Relaxed structures from a DFT study of the reaction GeH2(g) + H* → GeH3* (insertion in a surface bond) at a surface Si atom that is rebonded to a step on H-covered Si(001)-2×1 with rebonded SB steps

They can include metastable forms and reference structures, such as a clean host or a free molecule. Learned potentials proposed many of the starting structures, and made any amorphous part.

A slab (GeH94Si204), relaxed in r2SCAN+rVV10 with the first 128 atoms held:
299
Lattice="15.3748 0 0 0 30.7495 0 0 0 25" pbc="T T F"
H 1.922 0.789 6
H 5.766 0.789 6
H 9.609 0.789 6
H 13.453 0.789 6
H 1.922 3.055 6
H 5.766 3.055 6
H 9.609 3.055 6
H 13.453 3.055 6
H 1.922 4.633 6
H 5.766 4.633 6
H 9.609 4.633 6
H 13.453 4.633 6
H 1.922 6.899 6
H 5.766 6.899 6
H 9.609 6.899 6
H 13.453 6.899 6
H 1.922 8.476 6
H 5.766 8.476 6
H 9.609 8.476 6
H 13.453 8.476 6
H 1.922 10.742 6
H 5.766 10.742 6
H 9.609 10.742 6
H 13.453 10.742 6
H 1.922 12.32 6
H 5.766 12.32 6
H 9.609 12.32 6
H 13.453 12.32 6
H 1.922 14.586 6
H 5.766 14.586 6
H 9.609 14.586 6
H 13.453 14.586 6
H 1.922 16.164 6
H 5.766 16.164 6
H 9.609 16.164 6
H 13.453 16.164 6
H 1.922 18.43 6
H 5.766 18.43 6
H 9.609 18.43 6
H 13.453 18.43 6
H 1.922 20.007 6
H 5.766 20.007 6
H 9.609 20.007 6
H 13.453 20.007 6
H 1.922 22.273 6
H 5.766 22.273 6
H 9.609 22.273 6
H 13.453 22.273 6
H 1.922 23.851 6
H 5.766 23.851 6
H 9.609 23.851 6
H 13.453 23.851 6
H 1.922 26.117 6
H 5.766 26.117 6
H 9.609 26.117 6
H 13.453 26.117 6
H 1.922 27.695 6
H 5.766 27.695 6
H 9.609 27.695 6
H 13.453 27.695 6
H 1.922 29.961 6
H 5.766 29.961 6
H 9.609 29.961 6
H 13.453 29.961 6
Si 1.922 1.922 6.968
Si 5.766 1.922 6.968
Si 9.609 1.922 6.968
Si 13.453 1.922 6.968
Si 1.922 5.766 6.968
Si 5.766 5.766 6.968
Si 9.609 5.766 6.968
Si 13.453 5.766 6.968
Si 1.922 9.609 6.968
Si 5.766 9.609 6.968
Si 9.609 9.609 6.968
Si 13.453 9.609 6.968
Si 1.922 13.453 6.968
Si 5.766 13.453 6.968
Si 9.609 13.453 6.968
Si 13.453 13.453 6.968
Si 1.922 17.297 6.968
Si 5.766 17.297 6.968
Si 9.609 17.297 6.968
Si 13.453 17.297 6.968
Si 1.922 21.14 6.968
Si 5.766 21.14 6.968
Si 9.609 21.14 6.968
Si 13.453 21.14 6.968
Si 1.922 24.984 6.968
Si 5.766 24.984 6.968
Si 9.609 24.984 6.968
Si 13.453 24.984 6.968
Si 1.922 28.828 6.968
Si 5.766 28.828 6.968
Si 9.609 28.828 6.968
Si 13.453 28.828 6.968
Si 0 1.922 8.327
Si 3.844 1.922 8.327
Si 7.687 1.922 8.327
Si 11.531 1.922 8.327
Si 0 5.766 8.327
Si 3.844 5.766 8.327
Si 7.687 5.766 8.327
Si 11.531 5.766 8.327
Si 0 9.609 8.327
Si 3.844 9.609 8.327
Si 7.687 9.609 8.327
Si 11.531 9.609 8.327
Si 0 13.453 8.327
Si 3.844 13.453 8.327
Si 7.687 13.453 8.327
Si 11.531 13.453 8.327
Si 0 17.297 8.327
Si 3.844 17.297 8.327
Si 7.687 17.297 8.327
Si 11.531 17.297 8.327
Si 0 21.14 8.327
Si 3.844 21.14 8.327
Si 7.687 21.14 8.327
Si 11.531 21.14 8.327
Si 0 24.984 8.327
Si 3.844 24.984 8.327
Si 7.687 24.984 8.327
Si 11.531 24.984 8.327
Si 0 28.828 8.327
Si 3.844 28.828 8.327
Si 7.687 28.828 8.327
Si 11.531 28.828 8.327
Si 0 3.844 9.63
Si 3.839 3.842 9.627
Si 7.687 3.843 9.629
Si 11.535 3.842 9.627
Si 3.865 11.527 9.616
Si 7.668 11.526 9.618
Si 11.55 11.527 9.616
Si 15.355 11.526 9.616
Si 3.863 26.911 9.616
Si 7.668 26.911 9.616
Si 11.551 26.911 9.616
Si 15.355 26.911 9.616
Si 3.87 15.38 9.67
Si 7.663 15.38 9.67
Si 11.554 15.38 9.67
Si 15.35 15.38 9.669
Si 3.877 19.218 9.711
Si 7.655 19.218 9.711
Si 11.564 19.219 9.711
Si 15.342 19.218 9.711
Si 3.869 23.057 9.669
Si 7.663 23.057 9.669
Si 11.556 23.057 9.669
Si 15.35 23.057 9.669
Si 3.844 7.718 9.79
Si 7.685 7.718 9.794
Si 11.535 7.718 9.79
Si 15.373 7.718 9.795
Si 3.847 30.72 9.797
Si 7.685 30.72 9.796
Si 11.532 30.72 9.797
Si 15.373 30.719 9.795
Si 1.921 3.844 10.946
Si 5.761 3.835 10.938
Si 9.613 3.836 10.938
Si 13.453 3.844 10.946
Si 1.923 11.497 10.869
Si 9.61 11.499 10.872
Si 1.922 26.94 10.869
Si 9.609 26.941 10.869
Si 5.766 11.581 10.961
Si 13.452 11.58 10.958
Si 1.922 15.38 10.953
Si 9.608 15.379 10.957
Si 1.922 19.218 11.006
Si 9.609 19.219 11.006
Si 1.922 23.056 10.953
Si 9.609 23.056 10.953
Si 5.766 26.858 10.958
Si 13.453 26.857 10.958
Si 5.767 15.427 11.076
Si 13.453 15.428 11.073
Si 5.766 23.009 11.073
Si 13.453 23.009 11.073
Si 1.923 7.759 11.233
Si 5.76 7.786 11.237
Si 9.615 7.767 11.226
Si 13.452 7.78 11.244
Si 5.766 19.218 11.174
Si 13.453 19.218 11.174
Si 1.922 30.679 11.235
Si 9.607 30.68 11.24
Si 13.453 30.659 11.246
Si 5.768 30.66 11.251
Si 1.923 13.393 12.162
Si 9.605 13.392 12.169
Si 1.922 25.043 12.161
Si 9.609 25.044 12.161
Si 5.77 13.469 12.345
Si 13.452 13.47 12.339
Si 1.922 17.269 12.304
Si 9.609 17.27 12.305
Si 1.922 21.168 12.304
Si 9.609 21.168 12.304
Si 5.766 24.967 12.338
Si 13.453 24.967 12.338
Si 1.922 2.01 12.429
Si 5.767 2.008 12.436
Si 9.607 2.015 12.438
Si 13.453 2.003 12.427
Si 1.922 5.68 12.428
Si 5.741 5.691 12.397
Si 9.633 5.685 12.4
Si 13.453 5.686 12.426
Si 1.923 9.849 12.525
Si 9.614 9.843 12.522
Si 1.922 28.588 12.526
Si 9.609 28.587 12.527
Si 5.761 9.872 12.556
Si 13.452 9.88 12.56
Si 5.766 17.273 12.557
Si 13.453 17.273 12.556
Si 5.766 21.165 12.556
Si 13.453 21.165 12.555
Si 5.766 28.557 12.561
Si 13.453 28.557 12.56
Si 3.843 2.64 13.646
Si 11.535 2.64 13.646
Si 15.373 2.639 13.643
Si 3.844 5.05 13.645
Si 7.686 5.1 13.565
Si 11.534 5.05 13.645
Si 15.373 5.05 13.642
Si 0.063 13.133 13.567
Si 3.782 13.133 13.568
Si 7.75 13.131 13.585
Si 11.468 13.134 13.569
Si 0.063 25.303 13.567
Si 3.781 25.303 13.567
Si 7.75 25.303 13.567
Si 11.469 25.303 13.567
Si 7.686 2.657 13.656
Si 0.024 10.635 13.737
Si 3.821 10.633 13.739
Si 7.71 10.602 13.726
Si 11.506 10.634 13.74
Si 0.024 27.801 13.737
Si 3.82 27.801 13.737
Si 7.711 27.801 13.738
Si 11.508 27.802 13.737
Si 0.116 17.18 13.803
Si 3.728 17.18 13.804
Si 7.804 17.184 13.805
Si 11.416 17.182 13.804
Si 0.116 21.256 13.803
Si 3.728 21.256 13.804
Si 7.803 21.257 13.804
Si 11.416 21.257 13.803
Ge 7.694 7.556 14.774
Si 0.712 15.067 14.901
Si 3.132 15.067 14.901
Si 8.4 15.073 14.904
Si 10.821 15.07 14.902
Si 0.712 23.369 14.9
Si 3.132 23.369 14.9
Si 8.399 23.37 14.901
Si 10.82 23.37 14.9
H -0.001 2.113 15.041
H 3.842 2.115 15.044
H 11.534 2.115 15.044
H -0.001 5.577 15.04
H 3.855 5.585 15.038
H 11.522 5.585 15.039
Si 0.715 19.218 14.98
Si 3.129 19.218 14.98
Si 8.403 19.221 14.981
Si 10.817 19.22 14.981
H 7.687 2.158 15.063
H 7.687 5.564 15.051
H 0.04 10.143 15.146
H 3.806 10.139 15.147
H 11.489 10.14 15.148
H 0.04 28.293 15.146
H 3.804 28.293 15.147
H 7.727 28.292 15.148
H 11.492 28.293 15.147
H 7.726 10.112 15.151
H 6.53 7.49 15.828
H 8.881 7.481 15.802
H 0.227 15.068 16.313
H 3.616 15.068 16.314
H 7.918 15.079 16.318
H 11.307 15.072 16.315
H 0.227 23.369 16.314
H 3.617 23.369 16.314
H 7.915 23.37 16.314
H 11.305 23.37 16.314
H 0.221 19.219 16.39
H 3.622 19.219 16.39
H 7.909 19.222 16.391
H 11.311 19.221 16.39

A slab (GeH94Si204), relaxed in r2SCAN+rVV10 with the first 128 atoms held:
299
Lattice="15.3748 0 0 0 30.7495 0 0 0 25" pbc="T T F"
H 1.922 0.789 6
H 5.766 0.789 6
H 9.609 0.789 6
H 13.453 0.789 6
H 1.922 3.055 6
H 5.766 3.055 6
H 9.609 3.055 6
H 13.453 3.055 6
H 1.922 4.633 6
H 5.766 4.633 6
H 9.609 4.633 6
H 13.453 4.633 6
H 1.922 6.899 6
H 5.766 6.899 6
H 9.609 6.899 6
H 13.453 6.899 6
H 1.922 8.476 6
H 5.766 8.476 6
H 9.609 8.476 6
H 13.453 8.476 6
H 1.922 10.742 6
H 5.766 10.742 6
H 9.609 10.742 6
H 13.453 10.742 6
H 1.922 12.32 6
H 5.766 12.32 6
H 9.609 12.32 6
H 13.453 12.32 6
H 1.922 14.586 6
H 5.766 14.586 6
H 9.609 14.586 6
H 13.453 14.586 6
H 1.922 16.164 6
H 5.766 16.164 6
H 9.609 16.164 6
H 13.453 16.164 6
H 1.922 18.43 6
H 5.766 18.43 6
H 9.609 18.43 6
H 13.453 18.43 6
H 1.922 20.007 6
H 5.766 20.007 6
H 9.609 20.007 6
H 13.453 20.007 6
H 1.922 22.273 6
H 5.766 22.273 6
H 9.609 22.273 6
H 13.453 22.273 6
H 1.922 23.851 6
H 5.766 23.851 6
H 9.609 23.851 6
H 13.453 23.851 6
H 1.922 26.117 6
H 5.766 26.117 6
H 9.609 26.117 6
H 13.453 26.117 6
H 1.922 27.695 6
H 5.766 27.695 6
H 9.609 27.695 6
H 13.453 27.695 6
H 1.922 29.961 6
H 5.766 29.961 6
H 9.609 29.961 6
H 13.453 29.961 6
Si 1.922 1.922 6.968
Si 5.766 1.922 6.968
Si 9.609 1.922 6.968
Si 13.453 1.922 6.968
Si 1.922 5.766 6.968
Si 5.766 5.766 6.968
Si 9.609 5.766 6.968
Si 13.453 5.766 6.968
Si 1.922 9.609 6.968
Si 5.766 9.609 6.968
Si 9.609 9.609 6.968
Si 13.453 9.609 6.968
Si 1.922 13.453 6.968
Si 5.766 13.453 6.968
Si 9.609 13.453 6.968
Si 13.453 13.453 6.968
Si 1.922 17.297 6.968
Si 5.766 17.297 6.968
Si 9.609 17.297 6.968
Si 13.453 17.297 6.968
Si 1.922 21.14 6.968
Si 5.766 21.14 6.968
Si 9.609 21.14 6.968
Si 13.453 21.14 6.968
Si 1.922 24.984 6.968
Si 5.766 24.984 6.968
Si 9.609 24.984 6.968
Si 13.453 24.984 6.968
Si 1.922 28.828 6.968
Si 5.766 28.828 6.968
Si 9.609 28.828 6.968
Si 13.453 28.828 6.968
Si 0 1.922 8.327
Si 3.844 1.922 8.327
Si 7.687 1.922 8.327
Si 11.531 1.922 8.327
Si 0 5.766 8.327
Si 3.844 5.766 8.327
Si 7.687 5.766 8.327
Si 11.531 5.766 8.327
Si 0 9.609 8.327
Si 3.844 9.609 8.327
Si 7.687 9.609 8.327
Si 11.531 9.609 8.327
Si 0 13.453 8.327
Si 3.844 13.453 8.327
Si 7.687 13.453 8.327
Si 11.531 13.453 8.327
Si 0 17.297 8.327
Si 3.844 17.297 8.327
Si 7.687 17.297 8.327
Si 11.531 17.297 8.327
Si 0 21.14 8.327
Si 3.844 21.14 8.327
Si 7.687 21.14 8.327
Si 11.531 21.14 8.327
Si 0 24.984 8.327
Si 3.844 24.984 8.327
Si 7.687 24.984 8.327
Si 11.531 24.984 8.327
Si 0 28.828 8.327
Si 3.844 28.828 8.327
Si 7.687 28.828 8.327
Si 11.531 28.828 8.327
Si 0 3.844 9.631
Si 3.839 3.842 9.627
Si 7.687 3.843 9.628
Si 11.536 3.842 9.626
Si 3.865 11.526 9.617
Si 7.668 11.526 9.617
Si 11.549 11.526 9.617
Si 15.355 11.526 9.616
Si 3.863 26.911 9.616
Si 7.668 26.911 9.616
Si 11.551 26.911 9.616
Si 15.355 26.911 9.616
Si 3.869 15.38 9.669
Si 7.663 15.38 9.669
Si 11.555 15.38 9.669
Si 15.35 15.38 9.669
Si 3.876 19.218 9.711
Si 7.655 19.218 9.711
Si 11.564 19.218 9.711
Si 15.342 19.218 9.711
Si 3.868 23.056 9.669
Si 7.662 23.057 9.669
Si 11.556 23.056 9.669
Si 15.35 23.056 9.669
Si 3.846 7.719 9.793
Si 7.685 7.719 9.792
Si 11.534 7.719 9.793
Si 15.373 7.718 9.795
Si 3.846 30.72 9.796
Si 7.685 30.72 9.796
Si 11.532 30.72 9.797
Si 15.373 30.719 9.795
Si 1.922 3.845 10.946
Si 5.761 3.841 10.937
Si 9.613 3.839 10.935
Si 13.453 3.845 10.947
Si 1.923 11.497 10.869
Si 9.609 11.495 10.873
Si 1.922 26.94 10.869
Si 9.609 26.94 10.869
Si 5.766 11.577 10.961
Si 13.452 11.579 10.958
Si 1.922 15.38 10.953
Si 9.609 15.38 10.954
Si 1.922 19.218 11.006
Si 9.609 19.218 11.006
Si 1.922 23.056 10.953
Si 9.609 23.056 10.953
Si 5.765 26.858 10.958
Si 13.453 26.857 10.958
Si 5.766 15.427 11.074
Si 13.452 15.427 11.073
Si 5.765 23.009 11.073
Si 13.453 23.009 11.073
Si 1.923 7.76 11.235
Si 5.766 7.79 11.241
Si 9.61 7.77 11.228
Si 13.452 7.78 11.245
Si 5.765 19.218 11.174
Si 13.453 19.218 11.174
Si 1.922 30.679 11.235
Si 5.767 30.659 11.249
Si 9.607 30.679 11.239
Si 13.453 30.659 11.246
Si 1.922 13.393 12.161
Si 9.607 13.393 12.163
Si 1.922 25.043 12.161
Si 9.609 25.043 12.161
Si 5.766 13.469 12.339
Si 13.452 13.469 12.339
Si 1.922 17.268 12.304
Si 9.609 17.269 12.304
Si 1.922 21.167 12.304
Si 9.609 21.168 12.303
Si 5.765 24.967 12.338
Si 13.453 24.967 12.338
Si 1.921 2.01 12.43
Si 5.764 2.008 12.43
Si 9.61 2.015 12.433
Si 13.453 2.004 12.428
Si 1.923 5.68 12.43
Si 5.746 5.694 12.403
Si 9.629 5.686 12.401
Si 13.452 5.687 12.428
Si 1.923 9.849 12.527
Si 9.606 9.846 12.532
Si 1.922 28.587 12.526
Si 9.609 28.587 12.527
Si 5.768 9.877 12.566
Si 13.451 9.88 12.561
Si 5.765 17.272 12.556
Si 13.453 17.272 12.556
Si 5.765 21.164 12.556
Si 13.453 21.164 12.556
Si 5.766 28.556 12.561
Si 13.453 28.557 12.56
Si 7.686 5.07 13.549
Si 3.843 2.641 13.645
Si 11.534 2.642 13.645
Si 15.373 2.64 13.643
Si 7.685 2.652 13.648
Si -0.001 5.051 13.644
Si 3.847 5.052 13.646
Si 11.53 5.052 13.645
Si 0.062 13.133 13.567
Si 3.782 13.132 13.568
Si 7.749 13.131 13.572
Si 11.467 13.132 13.568
Si 0.062 25.303 13.567
Si 3.781 25.303 13.567
Si 7.75 25.302 13.567
Si 11.469 25.303 13.567
Si 0.024 10.634 13.737
Si 3.822 10.632 13.74
Si 7.711 10.631 13.74
Si 11.505 10.632 13.74
Si 0.024 27.801 13.737
Si 3.819 27.801 13.737
Si 7.711 27.8 13.738
Si 11.507 27.801 13.737
Si 0.116 17.18 13.804
Si 3.728 17.18 13.804
Si 7.803 17.18 13.804
Si 11.415 17.18 13.804
Si 0.115 21.256 13.803
Si 3.728 21.256 13.803
Si 7.803 21.256 13.803
Si 11.415 21.256 13.803
H 8.754 7.61 14.503
H 6.473 7.567 14.658
Si 0.712 15.066 14.901
Si 3.133 15.065 14.901
Si 8.398 15.067 14.901
Si 10.819 15.066 14.901
Si 0.711 23.369 14.9
Si 3.132 23.369 14.9
Si 8.399 23.369 14.901
Si 10.82 23.369 14.9
H -0.001 2.113 15.041
H 3.845 2.115 15.043
H 11.531 2.116 15.043
H 0 5.577 15.041
H 3.862 5.586 15.04
H 11.513 5.588 15.039
Si 0.714 19.218 14.98
Si 3.129 19.218 14.981
Si 8.402 19.218 14.981
Si 10.816 19.218 14.98
H 7.686 2.165 15.06
H 7.694 5.516 15.087
H 0.039 10.143 15.146
H 3.805 10.142 15.149
H 11.491 10.141 15.15
H 0.04 28.293 15.146
H 3.803 28.293 15.147
H 7.727 28.292 15.147
H 11.491 28.293 15.147
H 7.725 10.143 15.157
Ge 7.691 7.241 15.624
H 0.226 15.067 16.313
H 3.618 15.066 16.313
H 7.914 15.069 16.315
H 11.305 15.068 16.314
H 0.226 23.37 16.313
H 3.617 23.37 16.313
H 7.913 23.37 16.313
H 11.305 23.37 16.313
H 0.22 19.219 16.39
H 3.623 19.219 16.39
H 7.908 19.22 16.39
H 11.311 19.219 16.39

A slab (GeH94Si204), relaxed in r2SCAN+rVV10 with the first 128 atoms held:
299
Lattice="15.3748 0 0 0 30.7495 0 0 0 25" pbc="T T F"
H 1.922 0.789 6
H 5.766 0.789 6
H 9.609 0.789 6
H 13.453 0.789 6
H 1.922 3.055 6
H 5.766 3.055 6
H 9.609 3.055 6
H 13.453 3.055 6
H 1.922 4.633 6
H 5.766 4.633 6
H 9.609 4.633 6
H 13.453 4.633 6
H 1.922 6.899 6
H 5.766 6.899 6
H 9.609 6.899 6
H 13.453 6.899 6
H 1.922 8.476 6
H 5.766 8.476 6
H 9.609 8.476 6
H 13.453 8.476 6
H 1.922 10.742 6
H 5.766 10.742 6
H 9.609 10.742 6
H 13.453 10.742 6
H 1.922 12.32 6
H 5.766 12.32 6
H 9.609 12.32 6
H 13.453 12.32 6
H 1.922 14.586 6
H 5.766 14.586 6
H 9.609 14.586 6
H 13.453 14.586 6
H 1.922 16.164 6
H 5.766 16.164 6
H 9.609 16.164 6
H 13.453 16.164 6
H 1.922 18.43 6
H 5.766 18.43 6
H 9.609 18.43 6
H 13.453 18.43 6
H 1.922 20.007 6
H 5.766 20.007 6
H 9.609 20.007 6
H 13.453 20.007 6
H 1.922 22.273 6
H 5.766 22.273 6
H 9.609 22.273 6
H 13.453 22.273 6
H 1.922 23.851 6
H 5.766 23.851 6
H 9.609 23.851 6
H 13.453 23.851 6
H 1.922 26.117 6
H 5.766 26.117 6
H 9.609 26.117 6
H 13.453 26.117 6
H 1.922 27.695 6
H 5.766 27.695 6
H 9.609 27.695 6
H 13.453 27.695 6
H 1.922 29.961 6
H 5.766 29.961 6
H 9.609 29.961 6
H 13.453 29.961 6
Si 1.922 1.922 6.968
Si 5.766 1.922 6.968
Si 9.609 1.922 6.968
Si 13.453 1.922 6.968
Si 1.922 5.766 6.968
Si 5.766 5.766 6.968
Si 9.609 5.766 6.968
Si 13.453 5.766 6.968
Si 1.922 9.609 6.968
Si 5.766 9.609 6.968
Si 9.609 9.609 6.968
Si 13.453 9.609 6.968
Si 1.922 13.453 6.968
Si 5.766 13.453 6.968
Si 9.609 13.453 6.968
Si 13.453 13.453 6.968
Si 1.922 17.297 6.968
Si 5.766 17.297 6.968
Si 9.609 17.297 6.968
Si 13.453 17.297 6.968
Si 1.922 21.14 6.968
Si 5.766 21.14 6.968
Si 9.609 21.14 6.968
Si 13.453 21.14 6.968
Si 1.922 24.984 6.968
Si 5.766 24.984 6.968
Si 9.609 24.984 6.968
Si 13.453 24.984 6.968
Si 1.922 28.828 6.968
Si 5.766 28.828 6.968
Si 9.609 28.828 6.968
Si 13.453 28.828 6.968
Si 0 1.922 8.327
Si 3.844 1.922 8.327
Si 7.687 1.922 8.327
Si 11.531 1.922 8.327
Si 0 5.766 8.327
Si 3.844 5.766 8.327
Si 7.687 5.766 8.327
Si 11.531 5.766 8.327
Si 0 9.609 8.327
Si 3.844 9.609 8.327
Si 7.687 9.609 8.327
Si 11.531 9.609 8.327
Si 0 13.453 8.327
Si 3.844 13.453 8.327
Si 7.687 13.453 8.327
Si 11.531 13.453 8.327
Si 0 17.297 8.327
Si 3.844 17.297 8.327
Si 7.687 17.297 8.327
Si 11.531 17.297 8.327
Si 0 21.14 8.327
Si 3.844 21.14 8.327
Si 7.687 21.14 8.327
Si 11.531 21.14 8.327
Si 0 24.984 8.327
Si 3.844 24.984 8.327
Si 7.687 24.984 8.327
Si 11.531 24.984 8.327
Si 0 28.828 8.327
Si 3.844 28.828 8.327
Si 7.687 28.828 8.327
Si 11.531 28.828 8.327
Si 0 3.844 9.63
Si 3.844 3.844 9.63
Si 7.688 3.844 9.63
Si 11.531 3.844 9.63
Si 3.863 11.526 9.614
Si 7.673 11.525 9.619
Si 11.552 11.526 9.617
Si 15.357 11.527 9.613
Si 3.863 26.911 9.616
Si 7.668 26.911 9.616
Si 11.551 26.911 9.616
Si 15.355 26.911 9.616
Si 3.862 15.383 9.664
Si 7.663 15.38 9.669
Si 11.555 15.38 9.669
Si 15.347 15.38 9.669
Si 3.876 19.219 9.711
Si 7.654 19.218 9.711
Si 11.563 19.218 9.711
Si 15.341 19.218 9.711
Si 3.868 23.057 9.669
Si 7.662 23.056 9.669
Si 11.556 23.056 9.669
Si 15.35 23.056 9.669
Si 0.001 7.717 9.792
Si 3.846 7.717 9.794
Si 7.686 7.718 9.794
Si 11.535 7.718 9.795
Si 3.846 30.719 9.795
Si 7.686 30.719 9.795
Si 11.533 30.719 9.795
Si 15.373 30.719 9.795
Si 1.922 3.844 10.944
Si 5.766 3.844 10.945
Si 9.61 3.843 10.944
Si 13.453 3.843 10.944
Si 1.923 11.497 10.869
Si 9.613 11.488 10.881
Si 1.922 26.94 10.869
Si 9.609 26.939 10.869
Si 5.766 11.584 10.954
Si 13.456 11.583 10.954
Si 1.919 15.382 10.953
Si 9.61 15.378 10.955
Si 1.921 19.219 11.006
Si 9.609 19.216 11.007
Si 1.922 23.056 10.953
Si 9.609 23.055 10.953
Si 5.765 26.858 10.958
Si 13.453 26.857 10.958
Si 5.757 15.442 11.061
Si 13.451 15.427 11.075
Si 5.765 23.01 11.073
Si 13.453 23.009 11.073
Si 1.924 7.758 11.235
Si 5.766 7.776 11.243
Si 9.609 7.753 11.236
Si 13.458 7.776 11.241
Si 5.765 19.221 11.174
Si 13.452 19.217 11.175
Si 1.922 30.679 11.234
Si 5.766 30.66 11.245
Si 9.609 30.679 11.235
Si 13.453 30.659 11.245
Si 1.916 13.394 12.161
Si 9.613 13.39 12.167
Si 1.922 25.043 12.161
Si 9.609 25.043 12.161
Si 5.742 13.487 12.319
Si 13.446 13.469 12.341
Si 1.92 17.27 12.304
Si 9.609 17.266 12.307
Si 1.921 21.168 12.304
Si 9.609 21.167 12.304
Si 5.765 24.967 12.338
Si 13.453 24.966 12.338
Si 1.922 2.01 12.428
Si 5.766 2.004 12.427
Si 9.609 2.01 12.429
Si 13.453 2.003 12.426
Si 1.923 5.678 12.428
Si 5.766 5.684 12.427
Si 9.61 5.674 12.431
Si 13.454 5.684 12.425
Si 1.928 9.85 12.527
Si 9.636 9.835 12.546
Si 13.461 9.877 12.545
Si 1.922 28.588 12.525
Si 9.609 28.588 12.525
Si 5.766 9.88 12.555
Si 5.763 17.276 12.556
Si 13.45 17.271 12.558
Si 5.765 21.166 12.556
Si 13.452 21.164 12.556
Si 5.765 28.558 12.56
Si 13.453 28.557 12.559
Si 7.722 13.177 13.541
Si -0.001 2.639 13.641
Si 3.846 2.639 13.642
Si 7.686 2.639 13.643
Si 11.533 2.639 13.642
Si -0.001 5.05 13.641
Si 3.846 5.05 13.642
Si 11.535 5.05 13.643
Si 7.686 5.05 13.644
Si 0.058 13.132 13.567
Si 3.775 13.138 13.566
Si 11.469 13.123 13.582
Si 0.062 25.303 13.567
Si 3.781 25.303 13.567
Si 7.75 25.303 13.567
Si 11.469 25.303 13.567
Si 0.026 10.633 13.732
Si 3.826 10.641 13.738
Si 7.734 10.71 13.701
Si 0.024 27.802 13.736
Si 3.82 27.802 13.736
Si 7.711 27.802 13.736
Si 11.507 27.801 13.736
Si 11.536 10.629 13.752
Si 0.113 17.18 13.804
Si 3.726 17.182 13.804
Si 7.801 17.182 13.806
Si 11.413 17.175 13.809
Si 0.115 21.256 13.804
Si 3.727 21.257 13.804
Si 7.802 21.257 13.804
Si 11.415 21.255 13.804
Si 0.709 15.067 14.9
Si 3.13 15.07 14.902
Si 8.395 15.07 14.909
Si 10.816 15.06 14.91
Si 0.711 23.37 14.9
Si 3.131 23.37 14.901
Si 8.399 23.37 14.901
Si 10.819 23.369 14.9
H 0 2.112 15.039
H 3.845 2.112 15.039
H 7.686 2.112 15.04
H 11.533 2.112 15.039
H -0.001 5.576 15.039
H 3.845 5.576 15.04
H 7.687 5.579 15.041
H 11.533 5.577 15.04
Si 0.713 19.219 14.981
Si 3.128 19.219 14.981
Si 8.401 19.22 14.981
Si 10.815 19.217 14.981
H 0.035 10.14 15.141
H 3.815 10.15 15.147
H 7.344 10.092 15.117
H 11.577 10.117 15.149
H 0.039 28.293 15.146
H 3.804 28.293 15.146
H 7.727 28.293 15.146
H 11.491 28.293 15.146
Ge 8.657 10.846 16.15
H 0.225 15.067 16.314
H 3.616 15.068 16.314
H 7.899 15.052 16.317
H 11.297 15.066 16.324
H 0.226 23.369 16.314
H 3.616 23.369 16.314
H 7.914 23.369 16.314
H 11.304 23.369 16.314
H 0.22 19.219 16.391
H 3.621 19.219 16.39
H 7.907 19.219 16.391
H 11.307 19.219 16.392
H 8.643 9.379 16.713
H 7.385 11.376 16.905
